Relaxed structures from a DFT study of Mg on Si's site at the 30° Shockley partial in Si (Fd-3m)

They can include metastable forms and reference structures, such as a clean host or a free molecule. Learned potentials proposed many of the starting structures, and made any amorphous part.

The defect in the perfect supercell (MgSi575, net moment 2 μB), relaxed in r2SCAN:
576
Lattice="20.0042 -18.8602 0 20.0042 18.8602 0 0 0 15.3993" pbc="T T T"
Si 20.004 -16.502 0
Si 22.226 -15.72 0.001
Si 15.558 -13.355 0
Si 22.222 -13.362 0.003
Si 17.781 -12.571 0
Si 24.444 -12.58 0.004
Si 11.113 -10.216 -0.002
Si 17.78 -10.214 0.001
Si 24.441 -10.223 0.007
Si 13.335 -9.43 0
Si 20.003 -9.43 0.002
Si 26.662 -9.439 0.006
Si 13.336 -7.073 0
Si 20.001 -7.073 0.002
Si 26.635 -7.079 0.028
Si 8.891 -6.288 -0.001
Si 15.558 -6.287 0.001
Si 22.223 -6.288 0.003
Si 28.849 -6.305 0.014
Si 8.891 -3.931 -0.001
Si 15.559 -3.931 0.001
Si 22.228 -3.931 0.002
Si 4.446 -3.146 -0.002
Si 11.114 -3.146 0
Si 17.782 -3.146 0.002
Si 24.451 -3.146 0.001
Si 4.445 -0.789 -0.001
Si 11.114 -0.789 0.001
Si 17.783 -0.789 0.001
Si 24.452 -0.788 0
Si 31.114 -0.772 0.006
Si 0.003 0.001 -0.001
Si 6.668 -0.006 0.001
Si 13.336 -0.003 0.001
Si 20.005 -0.002 0.001
Si 26.674 -0.002 -0.001
Si 6.665 2.35 0.002
Si 13.335 2.354 0.002
Si 20.005 2.356 0.001
Si 26.673 2.356 -0.001
Si 33.341 2.363 -0.002
Si 8.888 3.133 0.004
Si 15.559 3.137 0.001
Si 22.227 3.142 0
Si 35.565 3.149 -0.002
Si 8.883 5.488 0.004
Si 15.559 5.494 0.002
Si 22.226 5.499 -0.001
Si 11.107 6.273 0.007
Si 17.78 6.284 0.001
Si 24.449 6.285 -0.002
Si 11.094 8.628 0.005
Si 17.782 8.641 -0.001
Si 13.334 9.374 0.022
Si 15.579 12.584 -0.001
Si 13.436 11.686 0.201
Si 18.892 -15.717 1.925
Si 18.89 -13.36 1.926
Si 25.557 -13.364 1.928
Si 14.446 -12.571 1.925
Si 21.112 -12.576 1.927
Si 14.446 -10.214 1.925
Si 21.11 -10.219 1.929
Si 27.775 -10.223 1.93
Si 10.001 -9.43 1.923
Si 16.669 -9.429 1.926
Si 23.331 -9.433 1.931
Si 10.003 -7.074 1.923
Si 16.668 -7.072 1.926
Si 23.317 -7.076 1.938
Si 29.988 -7.082 1.928
Si 12.225 -6.288 1.924
Si 18.891 -6.288 1.927
Si 25.531 -6.29 1.944
Si 5.557 -3.931 1.923
Si 12.225 -3.931 1.925
Si 18.894 -3.931 1.927
Si 25.563 -3.932 1.927
Si 32.23 -3.923 1.911
Si 27.791 -3.15 1.916
Si 7.78 -3.147 1.924
Si 14.448 -3.145 1.926
Si 21.116 -3.145 1.927
Si 34.452 -3.139 1.92
Si 1.114 -0.786 1.924
Si 7.779 -0.79 1.926
Si 14.448 -0.788 1.926
Si 21.117 -0.788 1.926
Si 27.786 -0.79 1.923
Si 34.452 -0.781 1.92
Si 3.336 -0.002 1.925
Si 10.002 -0.006 1.927
Si 16.671 -0.004 1.926
Si 23.34 -0.002 1.925
Si 30.002 0.014 1.927
Si 36.675 0.002 1.921
Si 10.001 2.349 1.928
Si 3.334 2.355 1.926
Si 16.671 2.353 1.926
Si 23.339 2.355 1.924
Si 30.003 2.368 1.926
Si 36.674 2.359 1.923
Si 5.556 3.139 1.927
Si 12.223 3.134 1.929
Si 18.893 3.141 1.926
Si 25.561 3.142 1.923
Si 32.228 3.148 1.923
Si 12.222 5.489 1.931
Si 18.893 5.498 1.925
Si 25.561 5.499 1.923
Si 32.228 5.504 1.923
Si 7.776 6.28 1.929
Si 14.452 6.255 1.939
Si 21.115 6.285 1.924
Si 27.782 6.287 1.923
Si 14.454 8.604 1.948
Si 21.115 8.642 1.923
Si 27.783 8.644 1.923
Si 9.994 9.422 1.932
Si 16.665 9.429 1.921
Si 23.338 9.429 1.923
Si 16.689 11.789 1.93
Si 23.34 11.786 1.922
Si 18.909 12.575 1.927
Si 25.562 12.573 1.923
Si 18.896 14.933 1.921
Si 21.118 15.717 1.923
Si 32.208 -6.283 1.958
Si 20.004 -16.503 3.849
Si 15.557 -13.358 3.849
Si 11.112 -10.215 3.849
Si 13.335 -9.429 3.85
Si 13.335 -7.073 3.85
Si 8.893 -6.288 3.848
Si 8.892 -3.931 3.849
Si 28.895 -3.932 3.847
Si 35.563 -3.925 3.844
Si 4.448 -3.144 3.849
Si 31.117 -3.142 3.84
Si 4.447 -0.787 3.849
Si 31.116 -0.783 3.844
Si 37.786 -0.785 3.846
Si 0.001 0 3.848
Si 26.673 -0.003 3.848
Si 33.34 0.002 3.845
Si 26.672 2.355 3.848
Si 33.339 2.36 3.847
Si 22.227 3.141 3.849
Si 28.892 3.15 3.85
Si 35.562 3.145 3.848
Si 22.227 5.498 3.848
Si 28.892 5.506 3.849
Si 24.449 6.285 3.848
Si 31.116 6.289 3.848
Si 17.78 8.643 3.848
Si 24.45 8.642 3.847
Si 20.004 9.429 3.848
Si 26.671 9.431 3.847
Si 26.675 11.787 3.846
Si 15.555 12.577 3.842
Si 22.235 12.573 3.849
Si 22.23 14.93 3.847
Si 17.783 15.718 3.845
Si 22.226 -15.718 3.85
Si 22.225 -13.361 3.852
Si 17.779 -12.573 3.85
Si 24.447 -12.576 3.853
Si 17.778 -10.216 3.851
Si 24.445 -10.219 3.854
Si 20 -9.431 3.853
Si 26.668 -9.433 3.856
Si 19.994 -7.074 3.856
Si 26.664 -7.075 3.856
Si 15.556 -6.287 3.85
Si 22.214 -6.288 3.86
Si 28.888 -6.29 3.856
Si 15.559 -3.93 3.851
Si 22.227 -3.93 3.852
Si 11.114 -3.146 3.85
Si 17.782 -3.146 3.851
Si 24.452 -3.145 3.851
Si 11.114 -0.79 3.851
Si 17.783 -0.79 3.85
Si 24.45 -0.787 3.851
Si 6.669 -0.003 3.85
Si 13.337 -0.005 3.852
Si 20.005 -0.002 3.851
Si 6.668 2.354 3.852
Si 13.337 2.351 3.853
Si 20.005 2.355 3.85
Si 8.89 3.139 3.853
Si 15.562 3.129 3.857
Si 8.888 5.496 3.854
Si 15.565 5.483 3.862
Si 11.111 6.28 3.854
Si 17.781 6.284 3.851
Si 11.107 8.638 3.856
Si 13.329 9.425 3.852
Si 13.333 11.784 3.869
Si 20.014 11.786 3.852
Si 18.892 -15.716 5.774
Si 18.891 -13.359 5.775
Si 25.56 -13.361 5.777
Si 14.445 -12.572 5.774
Si 21.114 -12.574 5.776
Si 14.445 -10.215 5.774
Si 21.113 -10.217 5.777
Si 27.78 -10.219 5.78
Si 10.001 -9.43 5.773
Si 16.667 -9.43 5.776
Si 23.335 -9.432 5.779
Si 10.002 -7.073 5.774
Si 16.664 -7.073 5.777
Si 23.334 -7.074 5.779
Si 30 -7.075 5.782
Si 12.224 -6.288 5.775
Si 18.884 -6.287 5.778
Si 25.558 -6.289 5.782
Si 32.22 -6.281 5.776
Si 5.56 -3.93 5.773
Si 12.225 -3.931 5.775
Si 18.893 -3.93 5.777
Si 25.562 -3.931 5.777
Si 32.228 -3.924 5.768
Si 7.782 -3.145 5.774
Si 14.448 -3.146 5.776
Si 21.116 -3.144 5.777
Si 27.786 -3.146 5.775
Si 34.452 -3.141 5.769
Si 1.113 -0.786 5.772
Si 7.781 -0.788 5.775
Si 14.449 -0.79 5.777
Si 21.116 -0.787 5.776
Si 27.784 -0.788 5.774
Si 34.452 -0.783 5.77
Si 3.336 -0.001 5.774
Si 10.004 -0.003 5.776
Si 16.673 -0.009 5.777
Si 23.339 -0.002 5.775
Si 30.006 0.002 5.769
Si 36.675 0.001 5.771
Si 16.675 2.346 5.779
Si 3.334 2.357 5.775
Si 10.002 2.354 5.777
Si 23.338 2.356 5.774
Si 30.005 2.36 5.771
Si 36.674 2.359 5.772
Si 5.557 3.141 5.776
Si 12.225 3.139 5.777
Si 18.894 3.14 5.776
Si 25.561 3.141 5.773
Si 32.227 3.146 5.771
Si 12.223 5.496 5.779
Si 18.895 5.498 5.775
Si 25.56 5.499 5.773
Si 32.227 5.503 5.773
Si 7.778 6.284 5.778
Si 14.446 6.282 5.778
Si 21.117 6.284 5.774
Si 27.78 6.292 5.771
Si 14.445 8.641 5.779
Si 21.117 8.641 5.772
Si 27.782 8.648 5.772
Si 9.998 9.428 5.78
Si 16.666 9.432 5.773
Si 23.339 9.428 5.772
Si 16.671 11.79 5.768
Si 23.35 11.786 5.77
Si 18.895 12.575 5.769
Si 25.569 12.573 5.772
Si 18.895 14.933 5.77
Si 21.118 15.717 5.771
Si 20.005 -16.502 7.698
Si 22.227 -15.717 7.699
Si 15.557 -13.357 7.698
Si 22.226 -13.36 7.7
Si 17.78 -12.573 7.699
Si 24.448 -12.575 7.702
Si 11.112 -10.214 7.698
Si 17.779 -10.216 7.7
Si 24.447 -10.217 7.703
Si 13.335 -9.429 7.699
Si 20.002 -9.431 7.701
Si 26.67 -9.432 7.705
Si 13.334 -7.072 7.7
Si 19.998 -7.074 7.7
Si 26.669 -7.074 7.707
Si 8.892 -6.288 7.699
Si 15.556 -6.287 7.702
Si 22.219 -6.288 7.7
Si 28.893 -6.289 7.711
Si 8.892 -3.931 7.699
Si 15.559 -3.93 7.701
Si 22.228 -3.93 7.702
Si 28.897 -3.931 7.703
Si 35.566 -3.923 7.693
Si 4.449 -3.143 7.697
Si 11.114 -3.146 7.7
Si 17.783 -3.147 7.702
Si 24.452 -3.145 7.703
Si 31.118 -3.137 7.694
Si 4.448 -0.786 7.698
Si 11.114 -0.789 7.7
Si 17.784 -0.79 7.703
Si 24.45 -0.788 7.7
Si 31.116 -0.779 7.694
Si 37.788 -0.783 7.696
Si 0.002 0.001 7.697
Si 6.67 -0.002 7.699
Si 13.337 -0.004 7.701
Si 20.006 -0.002 7.701
Si 26.673 -0.003 7.7
Si 33.34 0.004 7.694
Si 6.669 2.355 7.7
Si 13.336 2.353 7.702
Si 20.006 2.355 7.701
Si 26.672 2.356 7.698
Si 33.34 2.361 7.696
Si 8.891 3.14 7.701
Si 15.561 3.134 7.699
Si 22.228 3.141 7.7
Si 35.562 3.146 7.697
Si 28.89 3.153 7.691
Si 8.889 5.498 7.703
Si 15.562 5.49 7.696
Si 22.228 5.499 7.699
Si 28.892 5.508 7.694
Si 11.112 6.283 7.703
Si 17.782 6.285 7.699
Si 24.45 6.285 7.698
Si 31.116 6.289 7.697
Si 11.109 8.641 7.705
Si 17.781 8.643 7.698
Si 24.45 8.642 7.698
Si 13.33 9.43 7.705
Si 20.005 9.429 7.696
Si 26.672 9.43 7.698
Si 13.338 11.79 7.681
Si 20.022 11.786 7.684
Si 26.675 11.787 7.699
Si 15.561 12.58 7.695
Si 22.24 12.574 7.691
Si 22.232 14.931 7.695
Si 17.786 15.72 7.694
Si 18.893 -15.715 9.623
Si 18.891 -13.358 9.623
Si 25.56 -13.362 9.627
Si 14.447 -12.57 9.622
Si 21.113 -12.574 9.625
Si 14.447 -10.213 9.624
Si 21.113 -10.217 9.626
Si 27.78 -10.219 9.63
Si 10.001 -9.43 9.624
Si 16.669 -9.429 9.625
Si 23.334 -9.432 9.627
Si 10.002 -7.073 9.624
Si 16.669 -7.072 9.626
Si 23.326 -7.075 9.624
Si 30.001 -7.077 9.64
Si 12.224 -6.288 9.625
Si 18.892 -6.288 9.627
Si 25.546 -6.29 9.624
Si 32.22 -6.272 9.593
Si 5.558 -3.931 9.623
Si 12.225 -3.931 9.625
Si 18.895 -3.931 9.627
Si 25.565 -3.932 9.628
Si 32.232 -3.913 9.62
Si 7.78 -3.146 9.624
Si 14.448 -3.145 9.626
Si 21.117 -3.145 9.627
Si 27.792 -3.149 9.635
Si 34.456 -3.135 9.617
Si 1.117 -0.783 9.62
Si 7.78 -0.789 9.624
Si 14.448 -0.788 9.626
Si 21.117 -0.788 9.626
Si 27.786 -0.788 9.624
Si 34.455 -0.777 9.619
Si 3.338 0 9.622
Si 10.003 -0.004 9.625
Si 16.671 -0.004 9.626
Si 23.34 -0.002 9.626
Si 30 0.024 9.608
Si 36.678 0.005 9.62
Si 3.335 2.357 9.624
Si 10.002 2.352 9.626
Si 16.671 2.354 9.626
Si 23.339 2.355 9.625
Si 30.002 2.376 9.614
Si 36.675 2.362 9.621
Si 5.557 3.141 9.625
Si 12.224 3.138 9.626
Si 18.893 3.141 9.625
Si 25.561 3.142 9.624
Si 32.228 3.15 9.62
Si 12.222 5.495 9.628
Si 18.893 5.499 9.624
Si 25.561 5.499 9.623
Si 32.228 5.506 9.621
Si 7.778 6.283 9.628
Si 14.45 6.269 9.621
Si 21.115 6.285 9.623
Si 27.782 6.287 9.623
Si 14.451 8.625 9.618
Si 21.116 8.643 9.622
Si 27.783 8.644 9.623
Si 9.999 9.427 9.63
Si 16.669 9.433 9.625
Si 23.339 9.429 9.622
Si 16.712 11.793 9.598
Si 23.341 11.786 9.622
Si 18.925 12.578 9.607
Si 25.563 12.573 9.623
Si 18.902 14.936 9.617
Si 21.123 15.72 9.62
Si 13.463 11.734 11.357
Si 20.006 -16.499 11.547
Si 22.228 -15.717 11.548
Si 15.559 -13.353 11.547
Si 22.224 -13.36 11.549
Si 17.782 -12.57 11.549
Si 11.113 -10.216 11.548
Si 17.781 -10.214 11.55
Si 13.335 -9.43 11.549
Si 13.335 -7.073 11.55
Si 26.658 -7.075 11.544
Si 8.891 -6.288 11.549
Si 8.891 -3.931 11.549
Si 35.573 -3.909 11.542
Si 4.447 -3.145 11.548
Si 11.114 -3.145 11.55
Si 31.119 -3.1 11.536
Si 4.446 -0.788 11.548
Si 31.112 -0.753 11.525
Si 37.794 -0.776 11.544
Si 0.006 0.004 11.545
Si 6.669 -0.004 11.549
Si 26.675 -0.002 11.549
Si 33.345 0.011 11.544
Si 26.673 2.356 11.548
Si 33.343 2.367 11.544
Si 22.227 3.142 11.549
Si 28.894 3.146 11.547
Si 35.566 3.151 11.546
Si 22.227 5.499 11.549
Si 28.894 5.503 11.548
Si 17.781 6.284 11.549
Si 24.449 6.285 11.548
Si 31.117 6.288 11.548
Si 17.783 8.642 11.547
Si 24.449 8.643 11.548
Si 13.332 9.41 11.547
Si 20.005 9.43 11.547
Si 26.671 9.43 11.548
Si 20.01 11.788 11.546
Si 26.673 11.787 11.548
Si 15.611 12.591 11.521
Si 22.231 12.573 11.547
Si 22.228 14.93 11.547
Si 17.791 15.725 11.541
Si 24.446 -12.578 11.551
Si 24.446 -10.219 11.552
Si 20.004 -9.43 11.551
Si 26.668 -9.436 11.556
Si 20.003 -7.073 11.552
Si 15.558 -6.287 11.551
Si 22.225 -6.288 11.553
Si 28.881 -6.301 11.568
Si 15.56 -3.93 11.551
Si 22.229 -3.93 11.552
Si 28.91 -3.938 11.56
Si 17.783 -3.146 11.551
Si 24.452 -3.146 11.552
Si 11.114 -0.789 11.55
Si 17.783 -0.789 11.551
Si 24.452 -0.788 11.55
Si 13.336 -0.003 11.551
Si 20.006 -0.002 11.551
Si 6.666 2.352 11.55
Si 13.336 2.354 11.552
Si 20.005 2.356 11.55
Si 8.89 3.137 11.55
Si 15.559 3.138 11.552
Si 8.886 5.493 11.553
Si 15.559 5.495 11.551
Si 11.11 6.284 11.552
Si 11.098 8.642 11.56
Si 32.279 -3.757 13.444
Si 18.905 -15.701 13.473
Si 25.539 -13.387 13.477
Si 18.898 -13.348 13.474
Si 14.447 -12.572 13.473
Si 21.12 -12.568 13.476
Si 27.745 -10.273 13.482
Si 14.447 -10.215 13.474
Si 21.117 -10.213 13.476
Si 10.001 -9.43 13.473
Si 16.669 -9.43 13.475
Si 23.339 -9.43 13.478
Si 29.863 -7.174 13.507
Si 10.002 -7.073 13.473
Si 16.669 -7.073 13.475
Si 23.338 -7.072 13.478
Si 12.224 -6.288 13.474
Si 18.891 -6.288 13.476
Si 25.561 -6.29 13.48
Mg 32.227 -6.288 13.475
Si 5.557 -3.93 13.473
Si 12.225 -3.931 13.475
Si 18.894 -3.931 13.476
Si 25.564 -3.932 13.477
Si 7.78 -3.145 13.474
Si 14.448 -3.145 13.475
Si 21.117 -3.145 13.476
Si 27.788 -3.147 13.475
Si 34.488 -3.07 13.463
Si 1.109 -0.79 13.472
Si 7.78 -0.789 13.474
Si 14.448 -0.788 13.476
Si 21.117 -0.788 13.475
Si 27.787 -0.788 13.473
Si 34.491 -0.731 13.467
Si 3.331 -0.008 13.473
Si 10.002 -0.003 13.475
Si 16.671 -0.004 13.476
Si 23.34 -0.002 13.475
Si 30.009 0.001 13.47
Si 36.703 0.038 13.47
Si 3.325 2.346 13.474
Si 10.001 2.353 13.476
Si 16.671 2.353 13.476
Si 23.339 2.356 13.474
Si 30.006 2.359 13.472
Si 36.69 2.386 13.472
Si 5.545 3.123 13.476
Si 12.223 3.14 13.476
Si 18.893 3.141 13.475
Si 25.561 3.142 13.473
Si 32.229 3.145 13.472
Si 12.221 5.498 13.477
Si 18.892 5.499 13.474
Si 25.56 5.499 13.473
Si 32.229 5.502 13.473
Si 7.751 6.245 13.479
Si 14.445 6.281 13.476
Si 21.115 6.285 13.473
Si 27.782 6.288 13.473
Si 14.45 8.64 13.477
Si 21.115 8.643 13.473
Si 27.782 8.645 13.473
Si 9.942 9.373 13.484
Si 16.671 9.427 13.473
Si 23.338 9.429 13.472
Si 16.674 11.783 13.467
Si 23.341 11.786 13.472
Si 18.895 12.574 13.471
Si 25.563 12.573 13.473
Si 18.892 14.932 13.47
Si 21.115 15.714 13.471
Si 28.906 -3.943 15.39
Si 35.56 -3.915 15.39
Si 31.124 -3.128 15.383
Si 37.79 -0.78 15.396
Si 33.343 0.006 15.393
Si 28.894 3.146 15.397
Si 28.894 5.502 15.397
Si 31.117 6.288 15.397
Si 24.449 8.643 15.397
Si 20.004 9.429 15.398
Si 26.671 9.43 15.397
Si 20.008 11.787 15.396
Si 26.673 11.787 15.397
Si 22.229 12.573 15.396
Si 22.227 14.93 15.396
Si 17.782 15.72 15.396
